Relaxed structures from a DFT study of the reaction O-H* + SiMe3Cl → O-SiMe3* + HCl (first ligand exchange) on hydroxylated α-Al2O3(0001), with 15.3 bridging OH per nm²

They can include metastable forms and reference structures, such as a clean host or a free molecule. Learned potentials proposed many of the starting structures, and made any amorphous part.

A slab (Al49C3ClH30O84Si), relaxed in r2SCAN+rVV10 with the first 35 atoms held:
168
Lattice="12.5758 0 0 -6.2879 10.891 0 0 0 25" pbc="T T F"
Al 0.001 0 6
Al 8.085 1.556 6
Al 3.594 3.112 6
Al -0.897 4.668 6
Al 7.187 6.224 6
Al 2.696 7.78 6
Al -1.796 9.335 6
O 11.002 0.59 6.137
O 1.299 1.069 6.137
O 3.871 1.453 6.137
O 6.511 2.146 6.137
O 9.383 2.625 6.137
O -0.621 3.009 6.137
O 2.019 3.702 6.137
O 4.892 4.181 6.137
O 7.464 4.565 6.137
O -2.472 5.258 6.137
O 0.401 5.737 6.137
O 2.972 6.121 6.137
O 5.612 6.814 6.137
O -4.091 7.293 6.137
O -1.519 7.677 6.137
O 1.121 8.369 6.137
O 3.994 8.848 6.137
O 6.565 9.233 6.137
O -3.37 9.925 6.137
O -0.498 10.404 6.137
O 2.074 10.789 6.137
Al 5.391 1.038 7.002
Al 0.899 2.594 7.002
Al 8.984 4.149 7.002
Al 4.492 5.705 7.002
Al 0.001 7.261 7.002
Al -4.491 8.817 7.002
Al 3.594 10.373 7.002
Al 2.695 0.519 7.281
Al 10.78 2.075 7.281
Al 6.289 3.631 7.281
Al 1.797 5.187 7.281
Al -2.694 6.743 7.281
Al 5.39 8.298 7.281
Al 0.899 9.854 7.28
O 4.275 0.066 8.28
O 6.789 0.559 8.278
O 9.598 0.933 8.279
O -0.216 1.621 8.281
O 2.297 2.114 8.278
O 5.106 2.488 8.279
O 7.869 3.177 8.281
O 10.382 3.671 8.278
O 0.615 4.045 8.279
O 3.377 4.732 8.279
O 5.891 5.226 8.277
O 8.699 5.601 8.279
O -1.114 6.289 8.281
O 1.398 6.783 8.277
O 4.208 7.156 8.277
O 6.97 7.845 8.28
O -3.092 8.339 8.278
O -0.283 8.712 8.278
O 2.478 9.4 8.28
O 4.992 9.895 8.278
O -4.775 10.268 8.279
Al 2.697 7.777 9.15
Al -1.795 9.334 9.148
Al 8.086 1.554 9.151
Al 3.594 3.111 9.15
Al -0.897 4.666 9.151
Al 7.187 6.222 9.151
Al -6.287 10.89 9.152
Al 5.388 1.039 9.611
Al 0.896 2.594 9.612
Al 8.98 4.15 9.611
Al 4.489 5.706 9.612
Al -0.002 7.261 9.61
Al -4.495 8.818 9.611
Al 3.591 10.372 9.611
O 8.36 0.122 10.463
O 11.185 0.478 10.469
O 1.111 0.964 10.467
O 3.869 1.675 10.464
O 6.694 2.034 10.469
O 9.197 2.521 10.467
O -0.622 3.233 10.465
O 2.203 3.588 10.466
O 4.706 4.075 10.464
O 7.463 4.789 10.464
O -2.288 5.145 10.468
O 0.215 5.632 10.467
O 2.968 6.343 10.458
O 5.797 6.701 10.466
O 8.298 7.189 10.465
O -1.52 7.901 10.462
O 1.301 8.256 10.47
O 3.807 8.741 10.463
O 6.562 9.456 10.465
O -3.187 9.814 10.468
O -0.684 10.301 10.465
Al 2.695 0.517 11.388
Al 10.781 2.074 11.388
Al 6.289 3.63 11.388
Al 1.8 5.185 11.389
Al -2.696 6.741 11.382
Al 5.39 8.296 11.392
Al 0.9 9.853 11.384
Al 12.553 0.019 11.724
Al 8.062 1.577 11.722
Al 3.572 3.131 11.72
Al -0.917 4.688 11.722
Al 7.164 6.244 11.722
Al 2.674 7.793 11.719
Al -1.82 9.355 11.716
O 6.938 0.443 12.611
H 4.822 0.601 12.649
O 9.603 1.102 12.57
O -0.422 1.542 12.63
O 2.447 1.998 12.609
H 0.331 2.157 12.649
O 5.112 2.656 12.57
O 7.662 3.098 12.63
O -2.041 3.559 12.614
O 0.622 4.213 12.571
O 3.17 4.648 12.623
O 6.041 5.111 12.611
O 8.707 5.768 12.568
O -1.315 6.218 12.619
O 1.558 6.665 12.62
H -0.566 6.84 12.614
O 4.217 7.322 12.556
O 6.765 7.765 12.628
O -2.942 8.223 12.609
H 7.516 8.382 12.65
O -0.281 8.883 12.576
O 2.28 9.324 12.614
O 5.136 9.78 12.607
H 3.037 9.934 12.634
O -4.768 10.434 12.569
O -2.217 10.874 12.632
H 8.415 3.713 12.651
H 3.919 5.266 12.657
H 7.325 0.172 13.446
H 2.843 1.718 13.438
H -1.639 3.273 13.438
H 6.439 4.827 13.437
H 1.981 6.384 13.439
H -2.538 7.935 13.431
H 5.506 9.488 13.443
H 9.767 1.366 13.474
H 5.269 2.932 13.473
H 0.811 4.47 13.474
H 8.867 6.039 13.472
H 4.362 7.513 13.483
H -0.161 9.205 13.469
H -4.604 10.693 13.474
H 1.514 9.115 14.698
H -0.233 6.36 14.786
C 1.194 9.14 15.746
Cl 3.043 6.553 15.766
H 0.18 9.549 15.812
C -0.124 6.344 15.873
H 0.033 5.309 16.189
H -1.072 6.681 16.304
H 1.863 9.817 16.281
Si 1.266 7.425 16.46
C 1.376 7.439 18.317
H 1.452 6.426 18.715
H 0.485 7.905 18.746
H 2.248 8.002 18.655

A slab (Al49C3ClH30O84Si), relaxed in r2SCAN+rVV10 with the first 35 atoms held:
168
Lattice="12.5758 0 0 -6.2879 10.891 0 0 0 25" pbc="T T F"
Al 0.001 0 6
Al 8.085 1.556 6
Al 3.594 3.112 6
Al -0.897 4.668 6
Al 7.187 6.224 6
Al 2.696 7.78 6
Al -1.796 9.335 6
O 11.002 0.59 6.137
O 1.299 1.069 6.137
O 3.871 1.453 6.137
O 6.511 2.146 6.137
O 9.383 2.625 6.137
O -0.621 3.009 6.137
O 2.019 3.702 6.137
O 4.892 4.181 6.137
O 7.464 4.565 6.137
O -2.472 5.258 6.137
O 0.401 5.737 6.137
O 2.972 6.121 6.137
O 5.612 6.814 6.137
O -4.091 7.293 6.137
O -1.519 7.677 6.137
O 1.121 8.369 6.137
O 3.994 8.848 6.137
O 6.565 9.233 6.137
O -3.37 9.925 6.137
O -0.498 10.404 6.137
O 2.074 10.789 6.137
Al 5.391 1.038 7.002
Al 0.899 2.594 7.002
Al 8.984 4.149 7.002
Al 4.492 5.705 7.002
Al 0.001 7.261 7.002
Al -4.491 8.817 7.002
Al 3.594 10.373 7.002
Al 2.695 0.519 7.281
Al 10.78 2.075 7.28
Al 6.289 3.631 7.281
Al 1.797 5.187 7.28
Al -2.694 6.743 7.281
Al 5.39 8.298 7.281
Al 0.899 9.854 7.281
O 4.275 0.065 8.281
O 6.789 0.559 8.279
O 9.597 0.933 8.279
O -0.216 1.621 8.28
O 2.297 2.114 8.277
O 5.106 2.488 8.279
O 7.868 3.177 8.281
O 10.381 3.671 8.277
O 0.614 4.045 8.278
O 3.378 4.733 8.279
O 5.891 5.227 8.278
O 8.699 5.601 8.279
O -1.114 6.289 8.28
O 1.399 6.783 8.278
O 4.208 7.157 8.279
O 6.97 7.845 8.281
O -3.092 8.339 8.278
O -0.283 8.712 8.279
O 2.479 9.401 8.281
O 4.992 9.894 8.278
O -4.775 10.268 8.279
Al 3.593 3.11 9.149
Al 7.188 6.222 9.15
Al 0.002 0 9.151
Al 8.086 1.554 9.151
Al -0.898 4.665 9.152
Al 2.696 7.778 9.151
Al -1.796 9.334 9.151
Al 5.387 1.039 9.612
Al 0.895 2.595 9.611
Al 8.98 4.149 9.612
Al 4.489 5.706 9.611
Al -0.002 7.261 9.61
Al -4.494 8.819 9.611
Al 3.591 10.374 9.611
O 8.361 0.121 10.465
O 11.185 0.478 10.467
O 1.112 0.965 10.466
O 3.868 1.676 10.464
O 6.694 2.033 10.47
O 9.196 2.521 10.468
O -0.627 3.231 10.458
O 2.207 3.591 10.461
O 4.707 4.076 10.466
O 7.462 4.789 10.465
O -2.289 5.144 10.468
O 0.213 5.631 10.465
O 2.971 6.345 10.462
O 5.796 6.701 10.468
O 8.298 7.189 10.466
O -1.521 7.901 10.463
O 1.305 8.258 10.468
O 3.807 8.744 10.467
O 6.564 9.456 10.464
O -3.188 9.814 10.469
O -0.685 10.3 10.467
Al 2.694 0.518 11.39
Al 10.781 2.074 11.388
Al 6.29 3.629 11.388
Al 1.797 5.185 11.385
Al -2.695 6.74 11.383
Al 5.392 8.297 11.386
Al 0.899 9.853 11.387
Al 12.552 0.02 11.721
Al 8.063 1.576 11.723
Al 3.572 3.131 11.717
Al -0.916 4.686 11.725
Al 7.165 6.244 11.721
Al 2.675 7.801 11.722
Al -1.82 9.357 11.722
O 0.63 4.214 12.546
O 6.939 0.442 12.612
O 9.604 1.101 12.571
O -0.423 1.541 12.626
O 2.44 2.006 12.605
H 0.333 2.153 12.639
O 5.111 2.655 12.569
O 7.661 3.098 12.629
O -2.039 3.556 12.616
O 3.179 4.658 12.622
O 6.039 5.112 12.612
H 3.936 5.27 12.62
O 8.707 5.767 12.568
O -1.319 6.215 12.619
O 1.544 6.672 12.599
H -0.568 6.834 12.609
O 4.215 7.32 12.566
O 6.763 7.764 12.629
O -2.943 8.222 12.611
O -0.279 8.878 12.57
O 2.272 9.321 12.632
O 5.141 9.777 12.61
O -4.77 10.436 12.569
O -2.222 10.878 12.629
H 4.815 0.606 12.652
H 8.414 3.714 12.651
H 7.516 8.38 12.651
H 3.025 9.937 12.65
H 7.34 0.154 13.436
H -1.64 3.279 13.445
H 6.436 4.827 13.438
H 1.917 6.376 13.432
H -2.54 7.935 13.434
H 5.537 9.494 13.437
H 9.774 1.369 13.473
H 2.809 1.741 13.451
H 5.271 2.92 13.474
H 0.821 4.297 13.481
H 8.875 6.031 13.472
H 4.389 7.566 13.474
H -0.115 9.141 13.475
H -4.603 10.697 13.474
H 0.018 6.719 14.738
H 3.242 5.607 14.844
C 0.141 6.843 15.815
Cl 0.862 3.745 15.912
C 3.121 5.983 15.863
H 3.351 7.052 15.88
H 0.437 7.878 16.012
H -0.831 6.671 16.283
H 3.86 5.471 16.486
Si 1.405 5.677 16.517
C 1.379 5.69 18.376
H 2.098 4.979 18.785
H 0.39 5.432 18.758
H 1.636 6.684 18.75

A slab (Al49C3ClH30O84Si), relaxed in r2SCAN+rVV10 with the first 35 atoms held:
168
Lattice="12.5758 0 0 -6.2879 10.891 0 0 0 25" pbc="T T F"
Al 0.001 0 6
Al 8.085 1.556 6
Al 3.594 3.112 6
Al -0.897 4.668 6
Al 7.187 6.224 6
Al 2.696 7.78 6
Al -1.796 9.335 6
O 11.002 0.59 6.137
O 1.299 1.069 6.137
O 3.871 1.453 6.137
O 6.511 2.146 6.137
O 9.383 2.625 6.137
O -0.621 3.009 6.137
O 2.019 3.702 6.137
O 4.892 4.181 6.137
O 7.464 4.565 6.137
O -2.472 5.258 6.137
O 0.401 5.737 6.137
O 2.972 6.121 6.137
O 5.612 6.814 6.137
O -4.091 7.293 6.137
O -1.519 7.677 6.137
O 1.121 8.369 6.137
O 3.994 8.848 6.137
O 6.565 9.233 6.137
O -3.37 9.925 6.137
O -0.498 10.404 6.137
O 2.074 10.788 6.137
Al 5.39 1.038 7.002
Al 0.899 2.594 7.002
Al 8.984 4.149 7.002
Al 4.492 5.705 7.002
Al 0.001 7.261 7.002
Al -4.49 8.817 7.002
Al 3.594 10.373 7.002
Al 2.696 0.519 7.281
Al 10.78 2.075 7.281
Al 6.289 3.631 7.28
Al 1.798 5.187 7.281
Al -2.694 6.742 7.281
Al 5.39 8.298 7.281
Al 0.899 9.854 7.281
O 4.275 0.065 8.281
O 6.789 0.559 8.278
O 9.598 0.933 8.279
O -0.216 1.621 8.281
O 2.298 2.115 8.278
O 5.107 2.489 8.277
O 7.868 3.177 8.28
O 10.382 3.671 8.278
O 0.615 4.044 8.278
O 3.376 4.733 8.28
O 5.89 5.228 8.278
O 8.699 5.601 8.279
O -1.115 6.289 8.28
O 1.399 6.783 8.278
O 4.208 7.156 8.28
O 6.97 7.845 8.281
O -3.092 8.339 8.279
O -0.283 8.712 8.279
O 2.48 9.4 8.281
O 4.993 9.894 8.279
O -4.774 10.269 8.28
Al 3.595 3.111 9.148
Al 8.086 1.555 9.15
Al -0.897 4.667 9.151
Al 7.187 6.223 9.152
Al 2.696 7.778 9.153
Al -1.794 9.334 9.152
Al -6.287 10.89 9.151
Al 5.389 1.038 9.61
Al 0.896 2.595 9.611
Al 8.981 4.151 9.611
Al 4.488 5.708 9.611
Al -0.002 7.261 9.612
Al -4.493 8.818 9.612
Al 3.591 10.372 9.612
O 8.36 0.121 10.464
O 11.186 0.478 10.468
O 1.114 0.967 10.467
O 3.87 1.677 10.461
O 6.696 2.034 10.466
O 9.196 2.521 10.465
O -0.623 3.231 10.463
O 2.202 3.587 10.472
O 4.707 4.076 10.462
O 7.462 4.789 10.463
O -2.288 5.145 10.466
O 0.213 5.63 10.462
O 2.968 6.344 10.464
O 5.796 6.702 10.47
O 8.299 7.188 10.467
O -1.522 7.901 10.462
O 1.305 8.258 10.466
O 3.807 8.744 10.468
O 6.565 9.458 10.465
O -3.187 9.814 10.471
O -0.685 10.3 10.467
Al 2.698 0.519 11.383
Al 10.778 2.073 11.385
Al 6.293 3.631 11.383
Al 1.792 5.185 11.394
Al -2.692 6.74 11.386
Al 5.391 8.298 11.389
Al 0.9 9.851 11.386
Al 12.556 0.022 11.722
Al 8.062 1.576 11.721
Al 3.577 3.135 11.716
Al -0.92 4.686 11.72
Al 7.165 6.245 11.724
Al 2.672 7.796 11.725
Al -1.819 9.354 11.723
O 6.938 0.443 12.611
H 4.836 0.592 12.641
O 9.603 1.099 12.569
O -0.42 1.548 12.623
O 2.469 1.999 12.625
H 0.319 2.18 12.624
O 5.119 2.655 12.562
O 7.663 3.097 12.628
O -2.047 3.555 12.609
H 8.417 3.711 12.649
O 0.617 4.213 12.577
O 3.176 4.659 12.616
O 6.041 5.111 12.61
H 3.918 5.288 12.632
O 8.707 5.766 12.567
O -1.322 6.209 12.624
O 1.537 6.669 12.597
H -0.565 6.82 12.647
O 4.215 7.322 12.568
O 6.765 7.767 12.631
O -2.943 8.222 12.611
O -0.277 8.879 12.566
O 2.271 9.32 12.629
O 5.145 9.78 12.613
O -4.767 10.444 12.574
O -2.214 10.879 12.629
H 7.52 8.379 12.655
H 3.024 9.934 12.652
H 7.336 0.153 13.435
H 2.921 1.676 13.409
H -1.647 3.283 13.439
H 6.433 4.823 13.437
H -2.545 7.931 13.435
H 5.547 9.488 13.434
H 9.767 1.371 13.471
H 5.305 2.896 13.469
H 0.739 4.52 13.479
H 8.882 6.016 13.473
H 1.848 6.407 13.467
H 4.374 7.573 13.478
H -0.107 9.125 13.474
H -4.616 10.732 13.475
H 1.074 2.146 14.743
H 3.695 3.972 14.691
C 1.197 2.107 15.828
C 3.764 3.815 15.772
Cl 0.941 5.278 15.798
H 4.365 2.924 15.978
H 1.78 1.214 16.076
H 4.273 4.677 16.209
H 0.208 1.994 16.276
Si 2.055 3.624 16.466
C 2.03 3.699 18.324
H 2.605 2.87 18.746
H 1.01 3.633 18.707
H 2.468 4.63 18.686

A slab (Al49C3H29O84Si), relaxed in r2SCAN+rVV10 with the first 35 atoms held:
166
Lattice="12.5758 0 0 -6.2879 10.891 0 0 0 25" pbc="T T F"
Al 0.001 0 6
Al 8.085 1.556 6
Al 3.594 3.112 6
Al -0.897 4.668 6
Al 7.187 6.224 6
Al 2.696 7.78 6
Al -1.796 9.335 6
O 11.002 0.59 6.137
O 1.299 1.069 6.137
O 3.871 1.453 6.137
O 6.511 2.146 6.137
O 9.383 2.625 6.137
O -0.621 3.009 6.137
O 2.019 3.702 6.137
O 4.892 4.181 6.137
O 7.464 4.565 6.137
O -2.472 5.258 6.137
O 0.401 5.737 6.137
O 2.972 6.121 6.137
O 5.612 6.814 6.137
O -4.091 7.293 6.137
O -1.519 7.677 6.137
O 1.121 8.369 6.137
O 3.994 8.848 6.137
O 6.565 9.233 6.137
O -3.37 9.925 6.137
O -0.498 10.404 6.137
O 2.074 10.789 6.137
Al 5.391 1.038 7.002
Al 0.899 2.594 7.002
Al 8.984 4.149 7.002
Al 4.492 5.705 7.002
Al 0.001 7.261 7.002
Al -4.491 8.817 7.002
Al 3.594 10.373 7.002
Al 2.695 0.519 7.279
Al 10.78 2.075 7.28
Al 6.289 3.631 7.28
Al 1.798 5.188 7.283
Al -2.694 6.742 7.28
Al 5.39 8.298 7.282
Al 0.9 9.854 7.28
O 4.276 0.065 8.276
O 6.79 0.56 8.276
O 9.598 0.933 8.278
O -0.215 1.622 8.278
O 2.298 2.115 8.276
O 5.107 2.488 8.278
O 7.869 3.177 8.28
O 10.381 3.672 8.275
O 0.617 4.047 8.28
O 3.376 4.736 8.285
O 5.89 5.225 8.273
O 8.7 5.601 8.278
O -1.111 6.287 8.282
O 1.401 6.784 8.284
O 4.202 7.153 8.289
O 6.971 7.845 8.277
O -3.091 8.338 8.275
O -0.28 8.711 8.279
O 2.475 9.401 8.282
O 4.992 9.894 8.277
O -4.774 10.269 8.277
Al 0.002 0.001 9.149
Al 8.087 1.555 9.15
Al 3.595 3.11 9.148
Al -0.896 4.664 9.149
Al 7.184 6.221 9.147
Al -1.792 9.334 9.144
Al 2.692 7.783 9.166
Al 5.391 1.038 9.608
Al 0.899 2.596 9.611
Al 8.982 4.15 9.609
Al 4.483 5.706 9.617
Al 0.001 7.259 9.615
Al -4.492 8.818 9.606
Al 3.591 10.372 9.611
O 8.362 0.12 10.464
O 11.187 0.479 10.465
O 1.113 0.966 10.465
O 3.872 1.672 10.461
O 6.698 2.032 10.466
O 9.198 2.521 10.464
O -0.627 3.235 10.45
O 2.212 3.584 10.463
O 4.711 4.075 10.463
O 7.465 4.787 10.462
O -2.285 5.147 10.466
O 0.226 5.643 10.488
O 2.949 6.338 10.499
O 5.804 6.698 10.452
O 8.299 7.188 10.461
O -1.524 7.898 10.456
O 1.305 8.246 10.49
O 3.8 8.742 10.46
O 6.565 9.459 10.456
O -3.187 9.815 10.461
O -0.682 10.3 10.456
Al 2.695 0.516 11.383
Al 10.783 2.077 11.381
Al 6.295 3.629 11.383
Al 1.808 5.168 11.419
Al -2.699 6.742 11.38
Al 5.394 8.301 11.367
Al 0.904 9.852 11.384
Al 12.553 0.02 11.722
Al 8.065 1.575 11.722
Al 3.583 3.119 11.714
Al -0.918 4.693 11.716
Al 7.163 6.246 11.717
Al -1.82 9.357 11.706
Al 2.675 7.781 11.758
O 0.629 4.204 12.519
O 4.259 7.317 12.502
O -0.279 8.88 12.542
O 6.943 0.439 12.61
H 4.825 0.597 12.644
O 9.609 1.105 12.566
O -0.42 1.546 12.622
O 2.453 1.997 12.613
H 0.339 2.154 12.63
O 5.123 2.648 12.563
O 7.667 3.098 12.627
O -2.037 3.562 12.61
H 8.422 3.71 12.647
O 3.184 4.631 12.623
O 6.046 5.11 12.615
H 3.925 5.258 12.643
O 8.706 5.769 12.564
O -1.32 6.217 12.627
H -0.598 6.867 12.612
O 6.77 7.77 12.618
O -2.945 8.227 12.599
H 7.525 8.381 12.641
O 2.281 9.32 12.635
O 5.139 9.781 12.601
O -4.768 10.436 12.563
O -2.216 10.873 12.622
H 3.042 9.926 12.651
O 1.628 6.683 12.819
H 7.338 0.154 13.437
H 2.858 1.7 13.431
H -1.64 3.267 13.433
H 0.824 4.331 13.446
H 6.463 4.814 13.428
H 4.484 7.435 13.422
H -2.568 7.955 13.438
H -0.158 9.16 13.449
H 5.517 9.475 13.428
H 9.775 1.362 13.472
H 5.284 2.913 13.468
H 8.871 6.032 13.469
H -4.603 10.687 13.471
Si 1.652 6.678 14.468
H -0.559 7.777 14.947
H 1.787 4.204 15.01
H 4.094 6.358 15.012
H 3.646 8.09 15.038
H 0.1 4.789 15.142
H 0.787 8.948 15.08
C 1.153 5.052 15.284
C 3.309 7.075 15.265
C 0.478 7.915 15.259
H 3.17 7.027 16.349
H 0.512 7.762 16.342
H 1.284 5.205 16.359

A slab (Al49C3H29O84Si), relaxed in r2SCAN+rVV10 with the first 35 atoms held:
166
Lattice="12.5758 0 0 -6.2879 10.891 0 0 0 25" pbc="T T F"
Al 0.001 0 6
Al 8.085 1.556 6
Al 3.594 3.112 6
Al -0.897 4.668 6
Al 7.187 6.224 6
Al 2.696 7.78 6
Al -1.796 9.335 6
O 11.002 0.59 6.137
O 1.299 1.069 6.137
O 3.871 1.453 6.137
O 6.511 2.146 6.137
O 9.383 2.625 6.137
O -0.621 3.009 6.137
O 2.019 3.702 6.137
O 4.892 4.181 6.137
O 7.464 4.565 6.137
O -2.472 5.258 6.137
O 0.401 5.737 6.137
O 2.972 6.121 6.137
O 5.612 6.814 6.137
O -4.091 7.293 6.137
O -1.519 7.677 6.137
O 1.121 8.369 6.137
O 3.994 8.848 6.137
O 6.565 9.233 6.137
O -3.37 9.925 6.137
O -0.498 10.404 6.137
O 2.074 10.789 6.137
Al 5.391 1.038 7.002
Al 0.899 2.594 7.002
Al 8.984 4.149 7.002
Al 4.492 5.705 7.002
Al 0.001 7.261 7.002
Al -4.491 8.817 7.002
Al 3.594 10.373 7.002
Al 2.695 0.518 7.278
Al 10.78 2.075 7.28
Al 6.289 3.63 7.28
Al 1.797 5.188 7.283
Al -2.693 6.742 7.28
Al 5.389 8.3 7.283
Al 0.901 9.854 7.28
O 4.278 0.063 8.277
O 6.79 0.561 8.276
O 9.598 0.936 8.277
O -0.214 1.622 8.277
O 2.299 2.114 8.273
O 5.106 2.489 8.278
O 7.867 3.18 8.282
O 10.38 3.672 8.275
O 0.617 4.047 8.279
O 3.376 4.736 8.284
O 5.888 5.226 8.277
O 8.697 5.6 8.279
O -1.11 6.286 8.282
O 1.404 6.782 8.286
O 4.201 7.152 8.291
O 6.969 7.845 8.277
O -3.09 8.337 8.273
O -0.277 8.709 8.279
O 2.475 9.403 8.282
O 4.992 9.895 8.275
O -4.772 10.269 8.276
Al 3.592 3.11 9.144
Al -0.896 4.662 9.148
Al 7.182 6.225 9.144
Al -1.789 9.329 9.144
Al 0.001 0 9.151
Al 8.088 1.556 9.151
Al 2.694 7.788 9.172
Al 5.393 1.032 9.606
Al 0.896 2.593 9.61
Al 8.979 4.154 9.61
Al 4.482 5.708 9.616
Al 0.008 7.256 9.616
Al -4.491 8.82 9.604
Al 3.592 10.376 9.614
O -0.63 3.235 10.448
O 6.569 9.467 10.449
O 8.361 0.128 10.461
O 11.188 0.487 10.461
O 1.117 0.965 10.464
O 3.871 1.662 10.457
O 6.693 2.036 10.464
O 9.192 2.528 10.468
O 2.21 3.577 10.46
O 4.703 4.074 10.468
O 7.456 4.795 10.471
O -2.287 5.148 10.465
O 0.228 5.639 10.488
O 2.961 6.325 10.514
O 5.797 6.706 10.463
O 8.305 7.187 10.453
O -1.518 7.894 10.456
O 1.312 8.236 10.489
O 3.801 8.742 10.457
O -3.18 9.806 10.46
O -0.674 10.295 10.457
Al 2.697 0.496 11.383
Al 10.779 2.08 11.384
Al 6.283 3.633 11.373
Al 1.809 5.163 11.424
Al -2.693 6.74 11.38
Al 5.396 8.334 11.378
Al 0.919 9.847 11.382
Al -0.015 0.034 11.728
Al 8.057 1.587 11.726
Al 3.566 3.079 11.704
Al -0.915 4.691 11.715
Al 7.175 6.267 11.706
Al -1.805 9.348 11.708
Al 2.696 7.765 11.771
O 0.631 4.194 12.519
O -0.265 8.871 12.547
O 6.94 0.443 12.61
H 4.84 0.579 12.639
O 9.599 1.123 12.567
O -0.419 1.559 12.621
O 2.446 1.966 12.608
H 0.331 2.177 12.629
O 5.122 2.658 12.552
O 7.641 3.124 12.622
O -2.04 3.569 12.608
H 8.398 3.734 12.648
O 3.162 4.569 12.642
O 5.99 5.171 12.62
O 8.697 5.768 12.567
O -1.317 6.214 12.625
H -0.596 6.865 12.62
O 4.273 7.457 12.59
O 6.788 7.788 12.598
O -2.935 8.221 12.599
H 7.536 8.407 12.631
O 2.291 9.326 12.607
O 5.127 9.819 12.574
H 3.065 9.916 12.629
O -4.763 10.422 12.557
O -2.207 10.863 12.622
H 3.977 5.082 12.669
O 1.656 6.658 12.82
H 4.685 6.655 12.915
H 7.334 0.159 13.438
H 2.84 1.681 13.436
H -1.653 3.277 13.437
H 0.812 4.341 13.446
H 6.381 4.877 13.449
H -2.556 7.947 13.437
H 5.376 9.448 13.422
H 9.781 1.349 13.478
H 5.305 2.841 13.472
H 8.856 6.046 13.469
H -0.129 9.143 13.455
H -4.599 10.652 13.471
Si 1.708 6.634 14.475
H 4.002 5.733 14.912
H 1.274 9.056 14.884
H -0.251 5.105 14.958
H 3.981 7.495 15.066
H -0.225 8.103 15.123
H 1.287 4.212 15.168
C 0.794 5.184 15.27
C 3.412 6.586 15.254
C 0.86 8.118 15.258
H 0.788 5.402 16.342
H 3.279 6.48 16.335
H 1.042 8.084 16.336
